Relaxed surfaces of NiRh2Te6 (P-31m)

Miller indices refer to the conventional cell with roughly a = 6.8 Å, c = 5.4 Å. A slab's termination, or an adsorbate's site, needn't be the most stable one. Unless it was free, the lattice is the bulk crystal's, which may come from another functional.

A (0001) slab with C added as an adsorbate (1 C, 2 Ni, 4 Rh and 12 Te atoms), relaxed in RPBE with the first 9 atoms held:
19
Lattice="6.8293 0 0 -3.4146 5.9143 0 0 0 22.4695" pbc="T T F"
Te 4.628 0 5.764
Te 1.101 1.906 5.764
Te -2.314 4.008 5.764
Rh 3.415 1.971 7.127
Rh 0 3.943 7.127
Ni 0 0 7.164
Te 2.235 0 8.479
Te -1.118 1.936 8.479
Te 2.297 3.978 8.479
Te -2.228 3.86 11.292
Te 1.23 1.69 11.555
Te 1.336 5.694 11.555
Rh 3.721 1.896 12.84
Rh -0.088 3.64 12.84
Ni -3.222 5.581 12.923
C -1.318 2.282 13.573
Te 2.294 3.682 14.23
Te -0.921 5.769 14.23
Te -0.545 0.944 15.054

A (0001) slab with C added as an adsorbate (1 C, 2 Ni, 4 Rh and 12 Te atoms), relaxed in RPBE with the first 9 atoms held:
19
Lattice="6.8293 0 0 -3.4146 5.9143 0 0 0 22.4695" pbc="T T F"
Te 4.628 0 5.764
Te 1.101 1.906 5.764
Te -2.314 4.008 5.764
Rh 3.415 1.971 7.127
Rh 0 3.943 7.127
Ni 0 0 7.164
Te 2.235 0 8.479
Te -1.118 1.936 8.479
Te 2.297 3.978 8.479
Te 2.104 3.119 11.665
Te -1.521 5.547 12.025
Te 5.325 1.629 12.087
Rh 0.926 5.181 12.852
Ni 0.737 1.625 13.43
Rh 4.075 3.64 13.434
C 0.544 5.893 14.672
Te -0.42 3.887 14.939
Te 2.78 5.77 14.95
Te 2.823 1.819 15.016

A (0001) slab (2 Ni, 4 Rh and 12 Te atoms), relaxed in RPBE with the first 9 atoms held:
18
Lattice="6.8293 0 0 -3.4146 5.9143 0 0 0 22.4695" pbc="T T F"
Te 4.628 0 5.764
Te 1.101 1.906 5.764
Te -2.314 4.008 5.764
Rh 3.415 1.971 7.127
Rh 0 3.943 7.127
Ni 0 0 7.164
Te 2.235 0 8.479
Te -1.118 1.936 8.479
Te 2.297 3.978 8.479
Te 1.146 1.882 11.441
Te -2.265 3.923 11.437
Te 1.211 5.863 11.441
Rh 3.442 1.92 12.788
Rh 0.031 3.893 12.788
Ni -3.384 5.861 12.752
Te -1.072 1.857 14.143
Te 2.345 3.956 14.144
Te -1.184 5.861 14.144

A (0001) slab with CH3 added as an adsorbate (1 C, 3 H, 2 Ni, 4 Rh and 12 Te atoms), relaxed in RPBE with the first 9 atoms held:
22
Lattice="6.8293 0 0 -3.4146 5.9143 0 0 0 22.4695" pbc="T T F"
Te 4.628 0 5.764
Te 1.101 1.906 5.764
Te -2.314 4.008 5.764
Rh 3.415 1.971 7.127
Rh 0 3.943 7.127
Ni 0 0 7.164
Te 2.235 0 8.479
Te -1.118 1.936 8.479
Te 2.297 3.978 8.479
Te 4.577 0.003 11.478
Te 1.128 1.954 11.478
Te -2.307 4.002 11.52
Rh 3.371 1.979 12.876
Rh 0.019 3.987 12.876
Ni -3.406 5.905 12.861
Te -1.118 1.942 14.104
Te 2.204 0.009 14.237
Te 2.31 4.013 14.236
C -1.086 1.888 16.314
H 5.385 0.902 16.629
H -0.054 2.06 16.638
H 5.078 2.685 16.664
